Relaxed structures from a DFT study of these cases:
- a Si vacancy with added 2 H near the interface of SiO2 on 4H-SiC(11-20)
- a Si vacancy near the interface of SiO2 on 4H-SiC(11-20)

They can include metastable forms and reference structures, such as a clean host or a free molecule. Learned potentials proposed many of the starting structures, and made any amorphous part.

A periodic cell (C80H4O57Si105, charge -1, net moment 1 μB), relaxed in HSE06:
246
Lattice="10.6618 0 0 0 10.0772 0 0.455 0.5969 26.1351" pbc="T T T"
C 8.098 2.103 0.546
Si 2.796 0.137 0.637
C 2.822 2.062 0.592
C 6.41 9.507 0.627
Si 8.111 0.196 0.738
Si 4.564 5.175 0.748
C 4.544 7.063 0.669
Si 6.337 7.607 0.681
Si 1.018 2.619 0.779
Si 6.324 2.713 0.791
C 0.928 4.515 0.801
C 6.329 4.582 0.845
Si 9.917 5.337 0.817
C 10.044 7.207 0.751
C 1.074 9.499 0.762
Si 1.17 7.654 0.906
Si 5.443 0.131 2.176
Si 0.122 0.153 2.238
Si 3.69 2.649 2.199
Si 9.015 2.713 2.159
C 7.266 7.091 2.233
Si 9.042 7.755 2.25
C 3.668 9.599 2.204
C 9.01 9.642 2.243
C 0.114 2.038 2.268
C 5.454 2.019 2.269
C 3.677 4.534 2.259
C 9.022 4.604 2.294
Si 1.905 5.143 2.315
Si 7.244 5.208 2.335
Si 3.713 7.695 2.264
C 1.978 7.014 2.384
C 2.786 2.04 3.745
C 8.127 2.071 3.73
C 6.351 9.598 3.731
Si 2.794 0.148 3.76
Si 8.121 0.177 3.773
Si 1.005 2.661 3.807
Si 6.344 2.663 3.797
C 1.01 4.543 3.84
C 6.342 4.553 3.829
Si 4.57 5.18 3.803
Si 9.906 5.195 3.835
C 4.607 7.08 3.782
C 9.911 7.096 3.791
Si 1.031 7.7 3.839
Si 6.373 7.714 3.778
C 1.022 9.59 3.77
Si 0.127 0.148 5.318
Si 5.456 0.147 5.293
C 0.121 2.039 5.328
C 5.455 2.039 5.318
Si 3.677 2.662 5.303
Si 9.011 2.675 5.307
C 3.679 4.552 5.33
C 7.248 7.084 5.312
Si 3.692 7.702 5.32
Si 9.018 7.714 5.326
C 3.682 9.591 5.293
C 9.007 9.606 5.303
C 9.013 4.562 5.354
Si 1.905 5.182 5.372
Si 7.236 5.188 5.355
C 1.916 7.077 5.355
Si 8.12 0.156 6.846
C 2.787 2.038 6.832
C 8.119 2.05 6.84
C 4.578 7.077 6.843
Si 6.35 7.706 6.848
C 1.014 9.591 6.847
C 6.345 9.595 6.827
Si 2.79 10.221 6.843
Si 1.01 2.667 6.873
Si 6.341 2.667 6.863
C 1.016 4.555 6.904
C 6.345 4.555 6.874
Si 4.566 5.182 6.874
Si 9.906 5.189 6.899
C 9.907 7.085 6.851
Si 1.023 7.7 6.883
C 5.45 2.039 8.386
C 10.784 2.043 8.395
Si 3.67 2.659 8.383
Si 9.014 2.676 8.393
C 3.674 4.545 8.398
C 9.016 4.561 8.434
Si 7.238 5.187 8.41
C 1.912 7.071 8.399
C 7.242 7.082 8.373
Si 3.681 7.694 8.382
Si 9.017 7.71 8.385
C 3.678 9.585 8.37
C 9.006 9.602 8.373
Si 5.449 10.224 8.374
Si 10.787 10.228 8.392
Si 1.898 5.176 8.48
C 2.779 2.026 9.896
C 8.119 2.067 9.922
Si 6.338 2.666 9.933
C 6.338 4.551 9.925
Si 4.549 5.167 9.944
C 4.575 7.062 9.893
C 9.918 7.087 9.893
Si 1.033 7.688 9.941
Si 6.342 7.705 9.902
C 1.009 9.583 9.912
C 6.339 9.596 9.901
Si 2.78 10.211 9.916
Si 8.118 10.233 9.915
Si 1.003 2.678 9.953
C 1.027 4.554 10.034
Si 9.94 5.201 9.982
Si 3.674 2.638 11.428
Si 7.236 5.198 11.446
C 7.252 7.086 11.412
Si 3.67 7.659 11.424
Si 9.024 7.689 11.416
C 3.673 9.554 11.438
C 8.998 9.574 11.432
Si 5.432 10.222 11.439
Si 10.769 10.214 11.444
C 5.45 2.03 11.46
C 10.748 2.013 11.457
Si 9.018 2.709 11.461
C 3.702 4.504 11.477
C 1.909 7.042 11.452
C 9.047 4.655 11.562
Si 1.914 5.087 11.825
C 2.756 1.958 12.886
C 8.084 2.026 12.95
Si 1.061 2.765 12.906
C 9.48 5.364 12.866
C 9.863 6.886 12.919
C 4.646 7.012 12.892
Si 6.374 7.727 12.927
Si 6.334 2.671 13.009
C 6.384 4.553 12.98
Si 4.614 5.126 12.977
Si 1.057 7.649 12.986
C 0.972 9.549 12.969
C 6.307 9.613 12.964
Si 2.757 10.175 12.972
Si 8.087 10.21 12.95
C 9.072 4.696 14.182
Si 9.031 2.796 14.301
Si 2.182 5.439 14.279
Si 3.573 2.58 14.395
Si 7.286 5.303 14.426
Si 3.875 7.698 14.388
Si 9.027 7.669 14.429
C 9.014 9.528 14.403
Si 10.711 10.229 14.443
C 5.373 2.03 14.542
C 10.751 2.059 14.481
C 7.261 7.159 14.475
C 2.095 7.284 14.543
C 3.737 9.532 14.483
Si 5.459 10.222 14.549
C 3.805 4.47 14.551
O 0.985 4.922 15.252
H 8.515 9.855 15.323
H 2.904 2.095 15.616
Si 10.126 5.334 15.584
O 9.812 6.933 15.709
O 4.775 7.273 15.727
O 8.504 2.516 15.847
O 5.525 2.661 15.843
O 6.486 4.982 15.817
O 0.588 9.534 15.825
O 3.097 9.517 15.803
O 6.225 9.471 15.804
O 0.388 2.396 15.884
Si 5.042 4.247 15.944
Si 6.309 7.827 15.939
Si 1.802 8.469 15.939
Si 9.774 2.902 16.8
O 9.796 4.527 16.961
O 1.661 7.667 17.335
O 4.416 4.586 17.39
O 6.95 7.504 17.406
O 9.708 2.251 18.248
Si 1.72 7.825 18.928
Si 7.165 8.127 18.889
Si 4.564 4.298 18.953
O 8.599 8.889 18.965
O 5.853 9.048 19.146
O 3.29 8.071 19.238
O 4.022 2.836 19.294
O 0.622 8.941 19.345
O 6.111 4.371 19.384
O 3.742 10.462 19.631
Si 9.345 2.206 19.81
O 3.724 5.347 19.824
O 1.389 6.503 19.818
Si 4.409 9.041 19.858
Si 9.829 9.265 19.966
O 7.795 2.52 20.086
O 7.211 7.085 20.118
Si 3.324 1.773 20.249
O 9.704 0.741 20.326
O 1.735 2.017 20.256
Si 6.891 3.723 20.639
O 10.197 3.257 20.691
Si 2.471 5.733 20.753
Si 1.004 3.017 21.293
O 7.748 4.889 21.336
O 1.767 4.432 21.384
O 9.728 8.533 21.395
O 4.598 8.675 21.421
Si 7.192 6.379 21.568
O 3.74 1.816 21.807
O 5.861 3.226 21.756
O 3.041 6.624 21.985
O 5.679 6.399 22.156
Si 4.417 7.387 22.379
Si 5.02 2.227 22.679
O 8.143 7.038 22.691
O 1.005 2.347 22.776
Si 8.996 8.397 22.816
O 5.896 0.937 23.029
O 7.978 9.592 23.164
O 4.387 7.882 23.913
Si 7.187 0.671 23.961
O 8.079 2.025 23.968
O 4.543 2.936 24.036
O 10.132 8.296 23.971
O 10.036 3.77 24.079
Si 0.858 3.142 24.174
O 2.225 4.021 24.362
O 7.593 4.553 24.469
Si 8.646 3.3 24.787
Si 3.638 3.661 25.141
Si 3.953 8.331 25.392
Si 10.297 8.968 25.425
O 6.477 10.469 25.415
Si 7.764 5.776 25.546
O 7.442 7.394 25.487
O 3.864 9.968 25.497
O 0.768 2.443 25.636
O 4.313 5.085 25.561
O 0.96 9.941 25.556
O 9.142 10.098 25.551
O 9.371 5.628 25.719
O 2.465 7.729 25.719
H 6.011 2.883 25.754
H 1.909 5.517 26.069

A periodic cell (C80H6O57Si105, charge -2), relaxed in r2SCAN:
248
Lattice="10.6618 0 0 0 10.0772 0 0.455 0.5969 26.1351" pbc="T T T"
C 8.104 2.117 0.518
Si 2.806 0.156 0.62
C 2.826 2.08 0.579
C 6.419 9.522 0.615
Si 8.12 0.213 0.714
Si 4.572 5.191 0.721
C 4.552 7.081 0.657
C 10.05 7.224 0.735
Si 6.344 7.626 0.663
Si 1.021 2.636 0.767
Si 6.33 2.727 0.768
C 0.933 4.533 0.773
C 6.337 4.599 0.81
Si 9.92 5.355 0.784
C 1.085 9.516 0.752
Si 1.174 7.672 0.887
Si 9.02 2.732 2.139
Si 0.127 0.174 2.226
Si 5.448 0.152 2.165
Si 3.696 2.671 2.187
C 3.684 4.555 2.235
C 7.27 7.11 2.216
Si 9.047 7.774 2.236
C 3.674 9.62 2.19
C 9.014 9.661 2.224
C 5.461 2.041 2.251
C 0.12 2.058 2.256
C 9.027 4.624 2.261
Si 1.91 5.165 2.29
Si 7.248 5.226 2.308
Si 3.719 7.715 2.253
C 1.982 7.036 2.367
C 2.792 2.062 3.734
C 8.132 2.091 3.712
C 6.356 9.619 3.72
Si 2.8 0.17 3.752
Si 8.128 0.198 3.762
Si 1.01 2.683 3.799
Si 6.349 2.685 3.785
C 1.016 4.565 3.813
C 6.348 4.575 3.806
Si 4.576 5.202 3.786
Si 9.908 5.216 3.808
C 4.611 7.102 3.771
C 9.915 7.118 3.777
Si 1.036 7.722 3.828
Si 6.379 7.735 3.77
C 1.027 9.612 3.759
Si 0.132 0.171 5.317
Si 5.464 0.17 5.293
C 0.126 2.062 5.32
C 5.461 2.063 5.308
Si 3.682 2.686 5.299
Si 9.014 2.697 5.298
C 3.685 4.577 5.311
C 9.016 4.584 5.321
Si 1.91 5.206 5.347
Si 7.24 5.211 5.34
C 1.921 7.102 5.343
C 7.252 7.108 5.304
Si 3.699 7.727 5.317
Si 9.024 7.737 5.324
C 3.687 9.616 5.287
C 9.012 9.628 5.293
Si 2.796 0.171 6.847
C 2.792 2.065 6.828
C 8.124 2.07 6.829
C 4.584 7.104 6.838
C 9.912 7.11 6.847
C 1.019 9.62 6.847
C 6.35 9.619 6.827
Si 8.128 0.175 6.85
Si 1.013 2.69 6.874
Si 6.347 2.69 6.862
C 1.019 4.579 6.867
C 6.35 4.579 6.858
Si 4.575 5.209 6.863
Si 9.906 5.213 6.868
Si 1.027 7.73 6.88
Si 6.36 7.73 6.855
C 5.454 2.066 8.385
C 10.786 2.07 8.404
Si 3.676 2.69 8.386
Si 9.009 2.697 8.396
C 3.679 4.578 8.383
C 9.021 4.584 8.379
Si 1.905 5.212 8.42
Si 7.245 5.211 8.406
C 1.917 7.108 8.396
C 7.25 7.107 8.376
Si 3.692 7.728 8.389
Si 9.027 7.731 8.407
C 3.682 9.617 8.373
C 9.013 9.62 8.373
Si 5.459 10.248 8.389
Si 10.788 10.253 8.407
C 2.785 2.064 9.904
C 8.112 2.061 9.908
Si 6.344 2.693 9.943
C 1.023 4.584 9.95
C 6.34 4.58 9.916
Si 4.579 5.209 9.931
Si 9.906 5.219 9.942
C 4.591 7.103 9.897
C 9.921 7.108 9.919
Si 6.372 7.729 9.933
C 1.011 9.626 9.934
C 6.344 9.618 9.912
Si 2.787 10.247 9.932
Si 8.122 10.251 9.929
Si 1.007 2.699 9.972
Si 1.024 7.731 9.953
Si 3.676 2.691 11.446
C 8.952 4.534 11.367
C 7.281 7.105 11.441
Si 3.699 7.717 11.441
C 8.997 9.636 11.44
C 5.45 2.069 11.477
C 10.773 2.091 11.517
Si 8.989 2.682 11.476
C 3.703 4.571 11.453
Si 1.934 5.225 11.497
Si 7.233 5.209 11.47
C 1.933 7.114 11.459
Si 9.084 7.717 11.524
C 3.683 9.608 11.453
Si 5.447 10.255 11.467
Si 10.775 10.262 11.499
H 9.38 4.92 12.301
C 2.754 2.042 12.918
C 4.65 7.042 12.902
C 8.087 2.042 13.006
Si 6.348 2.698 13.046
C 6.37 4.573 13.024
Si 4.606 5.164 13.015
C 9.966 7.215 12.998
Si 1.016 7.741 13.015
Si 6.397 7.732 12.965
C 1.022 9.642 13.018
C 6.307 9.63 12.99
Si 2.77 10.246 12.998
Si 8.094 10.227 13.002
Si 1.026 2.735 13.086
C 1.212 4.597 13.077
H 10.866 5.024 13.162
Si 3.581 2.607 14.443
Si 3.855 7.691 14.399
Si 8.966 2.772 14.472
Si 7.339 5.284 14.516
C 2.082 7.216 14.532
C 7.271 7.162 14.498
Si 9.057 7.678 14.487
C 3.731 9.535 14.483
C 8.977 9.562 14.491
Si 10.684 10.225 14.514
C 5.369 2.048 14.574
C 10.728 2.04 14.589
C 3.742 4.506 14.606
C 8.957 4.556 14.57
Si 2.014 5.332 14.616
Si 5.46 10.227 14.588
H 8.496 9.983 15.379
H 2.889 2.089 15.639
O 4.75 7.286 15.744
O 0.955 5.061 15.808
O 3.055 9.494 15.807
O 6.2 9.466 15.849
O 5.516 2.722 15.879
O 6.386 5.102 15.877
Si 9.981 5.289 15.853
O 9.703 6.922 15.857
Si 6.307 7.809 15.947
Si 1.777 8.414 15.937
O 0.56 9.476 15.875
O 8.509 2.234 16.012
O 0.388 2.42 15.995
Si 4.999 4.307 15.98
Si 9.731 2.806 16.933
O 9.681 4.414 17.251
O 4.335 4.593 17.433
O 6.917 7.5 17.443
O 1.681 7.632 17.352
O 9.758 2.06 18.357
Si 1.735 7.789 18.938
Si 7.156 8.143 18.903
Si 4.555 4.252 18.973
O 8.604 8.888 18.988
O 5.854 9.091 19.17
O 4.095 2.747 19.282
O 3.322 7.987 19.255
O 6.113 4.358 19.375
O 0.645 8.92 19.376
O 3.633 10.39 19.662
O 1.39 6.473 19.838
Si 9.334 2.116 19.893
O 3.705 5.229 19.922
Si 4.401 9.011 19.864
Si 9.84 9.218 19.998
O 7.777 2.464 20.124
Si 3.313 1.745 20.241
O 1.736 2.069 20.24
O 7.182 7.112 20.156
O 9.69 0.666 20.487
Si 6.893 3.705 20.63
O 10.154 3.202 20.77
Si 2.445 5.702 20.799
Si 0.984 3.003 21.32
O 7.756 4.876 21.321
O 9.729 8.402 21.389
O 4.615 8.648 21.43
O 1.693 4.443 21.468
Si 7.178 6.356 21.578
O 3.732 1.798 21.802
O 5.848 3.242 21.758
O 3.025 6.615 22.017
O 5.662 6.343 22.17
Si 4.418 7.36 22.383
Si 5.018 2.218 22.661
O 8.108 7.002 22.738
O 1.025 2.29 22.791
Si 8.99 8.351 22.811
O 5.903 0.924 22.991
O 7.994 9.578 23.134
Si 7.196 0.662 23.922
O 8.083 2.025 23.928
O 4.416 7.88 23.913
O 4.548 2.912 24.033
O 10.048 3.77 24.05
O 10.132 8.277 23.967
Si 0.866 3.127 24.163
O 2.231 4.018 24.342
O 7.599 4.561 24.432
Si 8.649 3.302 24.747
Si 3.646 3.666 25.123
Si 3.966 8.347 25.38
Si 10.303 8.978 25.406
O 6.478 10.472 25.38
O 4.32 5.097 25.53
Si 7.769 5.795 25.503
O 7.449 7.419 25.463
O 0.969 9.954 25.522
O 3.872 9.987 25.477
O 9.15 10.115 25.524
O 0.765 2.448 25.634
H 6.019 2.888 25.735
O 9.38 5.655 25.675
O 2.474 7.743 25.701
H 1.915 5.528 26.039

A periodic cell (C80H6O57Si105, charge -2), relaxed in r2SCAN:
248
Lattice="10.6618 0 0 0 10.0772 0 0.455 0.5969 26.1351" pbc="T T T"
C 8.104 2.11 0.514
Si 2.806 0.149 0.618
C 2.828 2.073 0.575
C 6.42 9.515 0.614
Si 8.12 0.207 0.712
Si 4.572 5.184 0.719
C 4.552 7.074 0.655
C 10.05 7.218 0.732
Si 6.344 7.619 0.662
C 1.086 9.51 0.749
Si 1.022 2.63 0.765
Si 6.33 2.72 0.766
C 0.934 4.527 0.768
C 6.338 4.593 0.806
Si 9.92 5.348 0.778
Si 1.175 7.665 0.886
Si 9.021 2.726 2.137
Si 5.449 0.146 2.164
Si 0.127 0.167 2.224
C 5.462 2.034 2.249
Si 3.697 2.664 2.185
C 3.684 4.548 2.232
C 7.27 7.104 2.214
Si 9.047 7.767 2.233
C 3.675 9.613 2.188
C 9.015 9.655 2.221
C 0.121 2.052 2.253
C 9.028 4.617 2.254
Si 1.911 5.158 2.287
Si 7.249 5.219 2.306
Si 3.719 7.708 2.252
C 1.982 7.029 2.364
C 2.793 2.056 3.731
C 8.133 2.084 3.709
C 6.357 9.612 3.718
Si 2.801 0.163 3.751
Si 8.129 0.191 3.761
Si 1.011 2.677 3.796
Si 6.35 2.678 3.784
C 1.017 4.559 3.808
C 6.348 4.569 3.803
Si 4.577 5.195 3.784
Si 9.909 5.209 3.802
C 4.612 7.095 3.769
C 9.915 7.112 3.774
Si 1.036 7.715 3.826
Si 6.38 7.728 3.769
C 1.027 9.605 3.757
Si 0.132 0.165 5.314
Si 5.465 0.163 5.292
C 0.127 2.056 5.317
C 5.463 2.056 5.306
Si 3.684 2.68 5.297
Si 9.015 2.692 5.296
C 3.686 4.57 5.308
C 9.017 4.578 5.309
Si 1.911 5.198 5.343
Si 7.242 5.203 5.339
C 1.921 7.096 5.341
C 7.253 7.101 5.303
Si 3.699 7.72 5.315
Si 9.024 7.73 5.321
C 3.688 9.609 5.285
C 9.013 9.622 5.291
Si 2.797 0.165 6.844
Si 8.129 0.171 6.849
C 2.793 2.059 6.826
C 8.126 2.064 6.827
C 4.584 7.097 6.837
C 9.913 7.103 6.843
C 1.019 9.613 6.844
C 6.351 9.611 6.826
Si 1.014 2.685 6.872
Si 6.349 2.684 6.862
C 1.019 4.572 6.86
C 6.351 4.573 6.857
Si 4.577 5.2 6.862
Si 9.905 5.204 6.86
Si 1.026 7.723 6.876
Si 6.361 7.722 6.854
C 5.457 2.06 8.386
C 10.788 2.065 8.402
Si 3.68 2.685 8.383
Si 9.009 2.699 8.4
C 3.677 4.572 8.379
C 9.028 4.582 8.361
Si 1.901 5.202 8.416
Si 7.251 5.198 8.411
C 1.914 7.101 8.396
C 7.249 7.099 8.377
Si 3.691 7.72 8.386
Si 9.026 7.721 8.401
C 3.683 9.61 8.371
C 9.014 9.611 8.372
Si 5.461 10.244 8.387
Si 10.787 10.249 8.402
C 8.118 2.048 9.913
C 2.789 2.057 9.902
Si 6.356 2.695 9.943
C 1.024 4.578 9.943
C 6.337 4.579 9.924
Si 4.585 5.196 9.928
C 4.586 7.093 9.897
C 9.917 7.104 9.921
Si 1.019 7.724 9.944
Si 6.366 7.718 9.929
C 1.012 9.62 9.931
C 6.343 9.609 9.914
Si 2.788 10.242 9.925
Si 8.12 10.254 9.922
Si 1.008 2.697 9.967
Si 9.883 5.19 9.979
Si 3.681 2.682 11.44
C 8.972 4.546 11.362
C 7.277 7.103 11.443
Si 3.701 7.707 11.435
C 9.001 9.635 11.447
C 5.454 2.066 11.477
C 10.779 2.087 11.514
Si 9.004 2.758 11.477
C 3.702 4.564 11.455
Si 1.928 5.204 11.487
Si 7.306 5.185 11.479
C 1.926 7.102 11.462
Si 9.044 7.745 11.469
C 3.681 9.598 11.451
Si 5.448 10.253 11.463
Si 10.775 10.272 11.484
C 2.759 2.024 12.915
C 4.65 7.037 12.903
C 8.095 2.056 13.006
Si 6.354 2.701 13.044
C 6.377 4.574 13.03
Si 4.613 5.155 13.009
H 9.819 6.143 12.988
C 9.942 7.229 13.022
Si 1.065 7.75 13.019
Si 6.394 7.733 12.961
C 1.004 9.629 13.014
C 6.308 9.63 12.991
Si 2.77 10.234 12.991
Si 8.089 10.25 12.995
Si 1.037 2.719 13.07
C 1.21 4.581 13.076
H 10.814 4.859 13.11
Si 3.581 2.599 14.439
Si 3.855 7.685 14.397
Si 8.974 2.793 14.464
Si 7.334 5.28 14.523
C 2.079 7.212 14.535
C 7.26 7.167 14.509
C 3.728 9.528 14.48
C 8.977 9.582 14.487
Si 10.687 10.238 14.516
C 5.369 2.046 14.571
C 10.735 2.049 14.582
C 3.735 4.5 14.601
C 8.962 4.58 14.599
Si 2.005 5.319 14.616
Si 9.015 7.722 14.558
Si 5.457 10.227 14.584
H 8.496 10.009 15.373
H 2.891 2.083 15.637
O 0.952 5.08 15.822
O 4.735 7.283 15.752
O 3.051 9.495 15.803
O 5.519 2.722 15.875
O 6.373 5.109 15.882
Si 9.977 5.293 15.885
O 9.701 6.936 15.877
Si 1.778 8.416 15.941
O 0.556 9.475 15.871
O 6.189 9.464 15.851
O 8.522 2.244 16.006
O 0.399 2.431 15.988
Si 4.991 4.303 15.978
Si 6.287 7.808 15.957
Si 9.743 2.805 16.934
O 9.698 4.409 17.279
O 4.322 4.584 17.43
O 6.908 7.499 17.447
O 1.676 7.633 17.352
O 9.771 2.042 18.349
Si 1.732 7.788 18.94
Si 7.15 8.143 18.908
Si 4.547 4.246 18.97
O 8.601 8.882 18.984
O 5.849 9.092 19.171
O 4.101 2.737 19.28
O 3.32 7.982 19.251
O 6.106 4.364 19.37
O 0.64 8.92 19.373
O 3.622 10.383 19.665
O 1.384 6.473 19.838
Si 9.334 2.111 19.882
O 3.69 5.218 19.916
Si 4.396 9.008 19.866
Si 9.835 9.214 19.998
O 7.776 2.469 20.093
Si 3.312 1.742 20.241
O 1.737 2.073 20.236
O 7.177 7.111 20.158
O 9.679 0.662 20.484
Si 6.892 3.703 20.617
O 10.15 3.196 20.761
Si 2.437 5.697 20.799
Si 0.979 3 21.318
O 7.755 4.871 21.313
O 9.725 8.396 21.386
O 4.613 8.64 21.429
O 1.681 4.443 21.469
Si 7.175 6.349 21.578
O 5.851 3.228 21.744
O 3.731 1.794 21.802
O 3.022 6.61 22.014
O 5.658 6.334 22.167
Si 4.416 7.353 22.384
Si 5.02 2.213 22.658
O 8.106 6.994 22.736
O 1.022 2.284 22.787
Si 8.988 8.345 22.811
O 5.902 0.917 22.989
O 7.991 9.571 23.13
Si 7.196 0.656 23.922
O 8.083 2.019 23.924
O 4.415 7.872 23.912
O 4.554 2.915 24.026
O 10.048 3.762 24.046
O 10.132 8.272 23.963
Si 0.866 3.12 24.16
O 2.232 4.009 24.336
O 7.599 4.554 24.428
Si 8.649 3.296 24.746
Si 3.647 3.66 25.12
Si 3.966 8.34 25.38
Si 10.303 8.972 25.404
O 6.478 10.466 25.378
O 4.319 5.093 25.527
Si 7.769 5.788 25.5
O 7.449 7.413 25.46
O 0.969 9.948 25.519
O 3.873 9.98 25.474
O 9.149 10.108 25.521
O 0.765 2.442 25.631
H 6.019 2.881 25.733
O 9.381 5.65 25.668
O 2.474 7.737 25.698
H 1.917 5.521 26.035

A periodic cell (C80H6O57Si105, charge -1, net moment 1 μB), relaxed in r2SCAN:
248
Lattice="10.6618 0 0 0 10.0772 0 0.455 0.5969 26.1351" pbc="T T T"
C 8.103 2.115 0.517
Si 2.805 0.156 0.618
C 2.825 2.079 0.58
C 6.418 9.521 0.613
Si 8.119 0.213 0.711
Si 4.571 5.19 0.717
C 4.551 7.079 0.657
C 10.049 7.223 0.736
Si 6.343 7.625 0.66
Si 1.02 2.635 0.764
Si 6.33 2.726 0.765
C 0.932 4.532 0.772
C 6.337 4.598 0.809
Si 9.92 5.354 0.78
C 1.085 9.515 0.752
Si 1.174 7.671 0.886
Si 9.02 2.731 2.134
Si 0.126 0.173 2.223
Si 5.448 0.151 2.161
Si 3.696 2.669 2.183
C 3.684 4.553 2.234
C 7.269 7.109 2.216
Si 9.046 7.772 2.232
C 3.674 9.618 2.191
C 9.014 9.66 2.224
C 5.461 2.039 2.252
C 0.119 2.057 2.256
C 9.026 4.622 2.26
Si 1.91 5.163 2.286
Si 7.248 5.225 2.304
Si 3.718 7.714 2.25
C 1.982 7.034 2.368
Si 2.8 0.168 3.748
C 2.793 2.061 3.734
C 8.132 2.089 3.713
C 6.356 9.617 3.72
Si 8.127 0.196 3.758
Si 1.011 2.681 3.794
Si 6.35 2.683 3.781
C 1.016 4.563 3.812
C 6.348 4.573 3.805
Si 4.576 5.2 3.781
Si 9.908 5.214 3.803
C 4.611 7.1 3.772
C 9.914 7.116 3.779
Si 1.035 7.72 3.824
Si 6.379 7.733 3.765
C 1.026 9.61 3.76
Si 0.132 0.169 5.311
Si 5.464 0.168 5.287
C 0.127 2.06 5.321
C 5.462 2.061 5.309
Si 3.683 2.684 5.293
Si 9.015 2.694 5.292
C 3.686 4.574 5.312
C 9.017 4.581 5.321
Si 1.911 5.203 5.34
Si 7.24 5.208 5.334
C 1.921 7.1 5.345
C 7.252 7.105 5.306
Si 3.699 7.725 5.311
Si 9.023 7.734 5.318
C 3.687 9.614 5.289
C 9.012 9.626 5.295
Si 2.797 0.169 6.841
Si 8.128 0.173 6.844
C 2.793 2.063 6.829
C 8.125 2.067 6.83
C 4.583 7.102 6.84
C 9.913 7.107 6.85
Si 6.359 7.728 6.848
C 1.019 9.617 6.848
C 6.35 9.616 6.828
Si 1.015 2.688 6.867
Si 6.347 2.687 6.856
C 1.02 4.576 6.867
C 6.351 4.577 6.858
Si 4.575 5.206 6.857
Si 9.906 5.209 6.859
Si 1.027 7.728 6.874
C 5.456 2.063 8.387
C 10.788 2.068 8.405
Si 3.678 2.687 8.38
Si 9.011 2.692 8.388
C 3.681 4.575 8.384
C 9.021 4.58 8.378
Si 1.908 5.208 8.412
Si 7.244 5.207 8.398
C 1.916 7.106 8.4
C 7.249 7.104 8.379
Si 3.692 7.726 8.383
Si 9.025 7.728 8.395
C 3.682 9.614 8.375
C 9.014 9.617 8.377
Si 5.459 10.246 8.383
Si 10.79 10.251 8.399
C 2.788 2.062 9.906
C 8.115 2.055 9.911
Si 6.343 2.689 9.939
C 1.027 4.582 9.95
C 6.341 4.577 9.917
Si 4.579 5.203 9.925
Si 9.91 5.21 9.926
C 4.589 7.099 9.9
C 9.921 7.105 9.923
Si 1.029 7.732 9.945
Si 6.365 7.727 9.924
C 1.012 9.625 9.935
C 6.343 9.616 9.917
Si 2.791 10.246 9.926
Si 8.12 10.246 9.922
Si 1.011 2.695 9.964
Si 3.677 2.686 11.443
C 8.955 4.54 11.36
C 7.273 7.103 11.445
Si 3.707 7.715 11.439
C 5.451 2.07 11.48
C 10.776 2.091 11.519
Si 8.992 2.682 11.464
C 3.707 4.568 11.457
Si 1.942 5.217 11.488
Si 7.227 5.203 11.463
C 1.933 7.109 11.463
Si 9.045 7.729 11.473
C 3.682 9.606 11.457
C 9.002 9.631 11.455
Si 5.447 10.256 11.465
Si 10.781 10.264 11.49
H 9.386 4.894 12.301
C 2.753 2.037 12.921
C 4.652 7.043 12.908
C 8.092 2.057 13.002
Si 6.345 2.701 13.046
C 6.375 4.578 13.026
Si 4.607 5.162 13.018
C 9.953 7.301 13.032
Si 1.085 7.74 13.029
Si 6.392 7.742 12.97
C 1.006 9.632 13.021
C 6.308 9.636 12.994
Si 2.773 10.241 12.998
Si 8.088 10.242 13.007
Si 1.033 2.735 13.082
C 1.22 4.606 13.08
H 10.865 4.997 13.178
Si 3.582 2.604 14.449
Si 8.981 2.804 14.449
Si 3.863 7.693 14.408
C 8.985 4.617 14.543
Si 7.331 5.3 14.517
C 2.09 7.216 14.545
C 7.257 7.176 14.515
C 3.729 9.535 14.487
C 8.977 9.581 14.497
Si 10.688 10.238 14.524
C 5.371 2.049 14.576
C 10.73 2.054 14.588
C 3.75 4.503 14.611
Si 2.031 5.327 14.628
Si 9.017 7.706 14.566
Si 5.458 10.232 14.593
H 8.491 9.996 15.387
H 2.888 2.087 15.643
O 0.961 5.074 15.815
O 4.745 7.283 15.756
O 3.059 9.498 15.811
O 5.512 2.712 15.884
O 6.401 5.082 15.875
Si 9.994 5.31 15.871
O 9.708 6.944 15.885
O 0.563 9.479 15.875
O 6.193 9.473 15.856
O 8.493 2.301 15.979
O 0.374 2.433 15.995
Si 5.005 4.299 15.995
Si 6.291 7.819 15.975
Si 1.785 8.421 15.958
Si 9.715 2.821 16.936
O 9.668 4.43 17.243
O 4.343 4.598 17.437
O 6.922 7.498 17.448
O 1.678 7.627 17.356
O 9.718 2.064 18.344
Si 7.161 8.137 18.92
Si 4.555 4.258 18.985
Si 1.738 7.789 18.95
O 8.609 8.88 18.984
O 3.324 7.998 19.244
O 5.859 9.082 19.169
O 4.065 2.764 19.285
O 6.117 4.345 19.372
O 0.644 8.92 19.37
O 3.655 10.399 19.651
O 1.394 6.471 19.841
Si 9.325 2.114 19.896
O 3.719 5.258 19.918
Si 4.405 9.014 19.867
Si 9.842 9.214 20.001
O 7.77 2.455 20.136
Si 3.307 1.742 20.244
O 1.726 2.042 20.24
O 7.189 7.101 20.16
O 9.694 0.666 20.475
Si 6.887 3.698 20.639
O 10.158 3.205 20.75
Si 2.451 5.7 20.804
Si 0.983 2.993 21.314
O 7.753 4.867 21.328
O 1.71 4.426 21.45
O 9.729 8.401 21.389
O 4.612 8.644 21.429
Si 7.179 6.348 21.588
O 3.724 1.79 21.805
O 5.831 3.241 21.755
O 3.023 6.612 22.023
O 5.662 6.342 22.172
Si 4.418 7.358 22.388
Si 5.011 2.211 22.664
O 8.113 6.996 22.741
O 1.016 2.289 22.788
Si 8.991 8.348 22.815
O 5.902 0.92 22.987
O 7.994 9.574 23.133
Si 7.195 0.659 23.92
O 8.081 2.023 23.926
O 4.418 7.88 23.915
O 4.545 2.904 24.036
O 10.045 3.77 24.048
O 10.135 8.275 23.967
Si 0.862 3.125 24.161
O 2.228 4.014 24.34
O 7.595 4.559 24.431
Si 8.647 3.3 24.744
Si 3.643 3.664 25.121
Si 3.965 8.347 25.38
Si 10.304 8.977 25.405
O 6.477 10.47 25.379
O 4.318 5.095 25.529
Si 7.768 5.794 25.5
O 7.448 7.418 25.462
O 0.971 9.952 25.523
O 3.873 9.987 25.478
O 9.151 10.113 25.524
O 0.762 2.446 25.633
H 6.017 2.884 25.735
O 9.379 5.653 25.674
O 2.475 7.741 25.702
H 1.915 5.526 26.038
